Relaxed surfaces of MgN2Be8C3 (P-3m1)

Miller indices refer to the conventional cell with roughly a = 3.0 Å, c = 25.1 Å. A slab's termination, or an adsorbate's site, needn't be the most stable one. Unless it was free, the lattice is the bulk crystal's, which may come from another functional.

A (0001) slab (16 Be, 6 C, 2 Mg and 4 N atoms), relaxed in r2SCAN with the first 17 atoms held:
28
Lattice="3.014 0 0 -1.507 2.6102 0 0 0 38.1251" pbc="T T F"
Be 0 0 12.166
C 1.507 0.87 12.79
Be 0 1.74 13.413
Be 1.507 0.87 14.671
C 0 1.74 15.294
Be 0 0 15.917
Be 0 1.74 17.175
C 0 0 17.798
Be 1.507 0.87 18.421
Be 0 0 19.678
C 1.507 0.87 20.303
Be 0 1.74 20.924
Be 1.507 0.87 22.188
N 0 1.74 22.675
Mg 0 0 24.066
N 1.507 0.87 25.46
Be 0 1.74 25.943
Be 1.507 0.87 7.268
C 0 1.74 7.749
Be 0 0 8.377
Be 0 1.74 9.67
C 0 0 10.283
Be 1.507 0.87 10.908
Be 1.507 0.87 27.212
N 0 1.74 27.694
Mg 0 0 29.092
N 1.507 0.87 30.539
Be 0 1.74 30.873

A (0001) slab (16 Be, 6 C, 2 Mg and 4 N atoms), relaxed in r2SCAN:
28
Lattice="3.014 0 0 -1.507 2.6102 0 0 0 38.132" pbc="T T F"
Be 1.507 0.87 7.271
C 0 1.74 7.752
Be 0 0 8.38
Be 0 1.74 9.674
C 0 0 10.286
Be 1.507 0.87 10.91
Be 0 0 12.17
C 1.507 0.87 12.793
Be 0 1.74 13.413
Be 1.507 0.87 14.679
N 0 1.74 15.165
Mg 0 0 16.556
N 1.507 0.87 17.949
Be 0 1.74 18.433
Be 1.507 0.87 19.699
N 0 1.74 20.183
Mg 0 0 21.576
N 1.507 0.87 22.967
Be 0 1.74 23.453
Be 1.507 0.87 24.719
C 0 1.74 25.339
Be 0 0 25.962
Be 0 1.74 27.222
C 0 0 27.846
Be 1.507 0.87 28.458
Be 0 0 29.752
C 1.507 0.87 30.38
Be 0 1.74 30.861

A (10-13) slab (80 Be, 30 C, 10 Mg and 20 N atoms), relaxed in r2SCAN with the first 50 atoms held:
140
Lattice="3.014 0 0 1.507 26.2642 0 0 0 26.9907" pbc="T T F"
C 3.014 15.866 11.292
C 1.507 13.215 11.375
C 1.507 7.916 11.543
C 3.014 10.566 11.459
C 3.014 5.267 11.627
C 1.507 2.616 11.711
N 3.014 0.092 11.834
Be 1.507 15.01 11.936
Be 3.014 17.665 11.854
Be 3.014 12.361 12.02
Be 1.507 9.711 12.104
Be 1.507 21.509 12.143
Be 3.014 7.062 12.188
Mg 3.014 24.769 12.25
Be 1.507 4.412 12.272
Be 3.014 1.764 12.356
N 1.507 23.18 12.665
N 3.014 20.788 12.829
Be 3.014 15.939 13.138
Be 1.507 13.291 13.222
Mg 1.507 19.199 13.244
Be 3.014 10.642 13.306
Be 1.507 7.992 13.39
Be 3.014 22.459 13.351
Be 3.014 5.343 13.474
Be 3.014 0.038 13.64
Be 1.507 2.693 13.558
N 3.014 17.611 13.66
C 1.507 15.088 13.783
C 3.014 12.437 13.867
C 3.014 7.138 14.035
C 1.507 9.788 13.951
C 1.507 4.488 14.119
C 3.014 1.838 14.202
Be 1.507 16.887 14.345
N 3.014 25.578 14.326
Be 3.014 14.232 14.428
Be 1.507 11.583 14.512
Be 3.014 8.933 14.596
Be 3.014 20.731 14.635
Be 1.507 6.284 14.679
Mg 1.507 23.991 14.741
Be 1.507 0.986 14.848
Be 3.014 3.634 14.763
N 3.014 22.402 15.156
N 1.507 20.01 15.321
Be 1.507 15.161 15.629
Be 3.014 12.513 15.714
Mg 3.014 18.42 15.736
Be 1.507 9.864 15.798
Mg 3.014 25.983 7.202
Be 1.507 22.976 7.524
N 1.507 24.62 7.846
N 3.014 22.289 7.93
Be 1.507 14.882 8.319
Be 3.014 17.539 8.294
Mg 1.507 20.621 8.32
Be 3.014 12.231 8.398
Be 1.507 9.582 8.48
Be 3.014 23.962 8.523
Be 3.014 6.932 8.563
Be 1.507 4.287 8.65
Be 3.014 1.646 8.843
C 3.014 14.003 8.818
C 1.507 16.646 8.752
N 3.014 19.135 8.774
C 1.507 11.358 8.9
C 3.014 8.71 8.983
C 1.507 6.061 9.068
C 3.014 3.418 9.174
N 1.507 0.908 9.3
Be 3.014 15.799 9.399
Be 1.507 18.436 9.408
Be 1.507 13.158 9.474
Be 1.507 7.862 9.641
Be 3.014 10.51 9.558
Be 3.014 5.216 9.734
Be 3.014 22.224 9.739
Mg 1.507 25.512 9.809
Be 1.507 2.605 9.857
N 3.014 23.942 10.245
N 1.507 21.55 10.37
Be 3.014 14.083 10.73
Be 1.507 16.713 10.661
Be 1.507 11.434 10.813
Mg 3.014 19.949 10.807
Be 3.014 8.783 10.897
Be 1.507 23.221 10.925
Be 1.507 6.136 10.983
Be 3.014 3.491 11.088
Be 1.507 0.821 11.19
N 1.507 18.363 11.195
Be 3.014 7.215 15.904
Be 1.507 21.755 15.859
Be 1.507 4.562 15.989
Be 3.014 1.875 16.095
N 1.507 16.807 16.141
Be 3.014 25.482 16.112
C 3.014 14.283 16.274
C 1.507 11.646 16.373
C 1.507 6.367 16.55
C 3.014 9.008 16.463
C 3.014 3.728 16.632
C 1.507 1.084 16.722
N 1.507 24.814 16.7
Be 3.014 16.132 16.826
Be 1.507 13.438 16.904
Be 3.014 10.796 17.016
Be 1.507 8.155 17.108
Be 1.507 19.948 17.056
Be 3.014 5.504 17.198
Be 1.507 2.842 17.282
Be 3.014 0.035 17.467
Mg 3.014 23.405 17.509
N 1.507 21.603 17.626
N 3.014 19.249 17.724
Be 3.014 20.93 18.028
Be 3.014 14.349 18.124
Mg 1.507 17.8 18.219
Be 1.507 11.737 18.264
Be 1.507 6.441 18.449
Be 3.014 9.088 18.363
Be 3.014 3.796 18.528
Be 1.507 1.156 18.594
N 3.014 16.053 18.616
C 1.507 13.539 18.816
C 3.014 10.884 18.931
C 1.507 8.238 19.019
C 3.014 5.604 19.102
Be 1.507 15.386 19.053
C 1.507 2.986 19.18
C 3.014 0.384 19.286
Be 3.014 12.684 19.339
Be 1.507 10.025 19.439
Be 3.014 7.374 19.528
Be 1.507 4.728 19.611
Be 3.014 25.635 19.627
Be 3.014 2.083 19.71
N 3.014 23.99 19.659
Be 1.507 23.842 19.858

A (10-12) slab (80 Be, 30 C, 10 Mg and 20 N atoms), relaxed in r2SCAN:
140
Lattice="3.014 0 0 0 25.6075 0 0 0 28.1205" pbc="T T F"
Mg 0 21.831 7.408
Be 1.507 18.842 7.501
Be 0 16.223 7.774
N 1.507 20.482 7.853
Be 1.507 13.596 8.086
C 0 18.024 8.053
Be 0 0.062 8.319
C 1.507 15.403 8.343
Be 0 10.967 8.423
N 1.507 25.489 8.518
Be 0 19.811 8.594
C 0 12.78 8.668
Be 1.507 8.334 8.778
Be 1.507 17.229 8.785
Be 1.507 23.89 8.886
C 1.507 10.157 9.011
Be 0 14.615 9.078
N 0 23.028 9.108
Be 0 5.698 9.153
C 0 7.535 9.369
Be 1.507 11.994 9.405
Be 1.507 3.052 9.713
Be 0 9.37 9.749
C 1.507 4.914 9.76
Mg 1.507 21.537 9.82
Be 0 18.25 9.98
Be 1.507 6.746 10.117
N 0 2.45 10.214
Be 1.507 15.648 10.25
N 0 19.95 10.338
Be 0 4.165 10.536
Mg 1.507 0.675 10.598
Be 0 13.035 10.57
C 1.507 17.46 10.643
Be 1.507 10.421 10.908
C 0 14.848 10.955
Be 0 23.345 10.955
Be 1.507 19.328 11.089
Be 0 7.808 11.263
C 1.507 12.24 11.289
Be 0 16.676 11.381
N 0 24.951 11.464
Be 1.507 5.197 11.65
C 0 9.635 11.637
Be 1.507 14.067 11.691
N 1.507 22.579 11.688
Be 0 2.485 11.981
C 1.507 7.035 11.996
Be 0 11.457 12.024
Be 1.507 24.317 12.134
Mg 0 21.057 12.284
C 0 4.429 12.366
Be 1.507 8.849 12.373
Be 1.507 17.731 12.496
Be 0 6.242 12.736
N 1.507 1.917 12.759
Be 0 15.109 12.818
N 1.507 19.437 12.839
Be 1.507 3.601 13.08
Be 1.507 12.495 13.151
C 0 16.926 13.197
Mg 0 0.345 13.3
Be 0 9.891 13.499
C 1.507 14.309 13.536
Be 1.507 22.687 13.502
Be 0 18.814 13.6
Be 1.507 7.286 13.849
C 0 11.708 13.885
Be 1.507 16.156 13.938
N 1.507 24.393 13.923
Be 0 4.663 14.183
C 1.507 9.11 14.236
N 0 22.033 14.198
Be 0 13.532 14.272
Be 1.507 2.005 14.521
C 0 6.509 14.585
Be 1.507 10.928 14.622
Be 0 23.739 14.619
Mg 1.507 20.474 14.82
C 1.507 3.892 14.924
Be 0 8.323 14.969
Be 0 17.217 15.04
N 0 1.382 15.282
Be 1.507 5.709 15.302
Be 1.507 14.576 15.384
N 0 18.902 15.362
Be 0 3.087 15.624
Be 0 11.969 15.747
C 1.507 16.39 15.754
Mg 1.507 25.369 15.836
Be 0 22.109 15.987
Be 1.507 9.362 16.097
C 0 13.784 16.124
Be 1.507 18.333 16.14
Be 0 6.752 16.43
N 0 23.846 16.433
C 1.507 11.183 16.484
Be 0 15.622 16.471
Be 1.507 4.143 16.74
N 1.507 21.475 16.656
C 0 8.578 16.831
Be 1.507 13.01 16.857
Be 0 1.49 17.031
C 1.507 5.97 17.166
Be 0 10.398 17.212
Be 1.507 23.081 17.165
C 0 3.358 17.478
Mg 0 20.144 17.522
Be 1.507 7.783 17.55
Be 1.507 16.653 17.585
N 1.507 0.868 17.783
Be 0 5.171 17.87
N 1.507 18.368 17.907
Be 0 14.072 18.003
Be 1.507 2.568 18.141
Mg 0 24.889 18.301
Be 1.507 11.448 18.372
C 0 15.904 18.361
Be 0 17.766 18.408
Be 0 8.825 18.716
C 1.507 13.284 18.751
Be 1.507 6.204 19.043
Be 1.507 15.12 18.967
N 1.507 23.398 19.013
C 0 10.661 19.109
Be 0 22.535 19.234
Be 0 3.589 19.336
Be 0 12.484 19.342
Be 1.507 1.008 19.526
C 1.507 8.038 19.453
N 0 20.937 19.603
Be 1.507 9.851 19.697
C 0 5.415 19.778
Be 1.507 20.756 19.801
Be 0 7.222 20.035
C 1.507 2.795 20.068
N 0 0.337 20.268
Be 1.507 4.595 20.347
Be 0 1.976 20.619
Mg 1.507 24.595 20.712
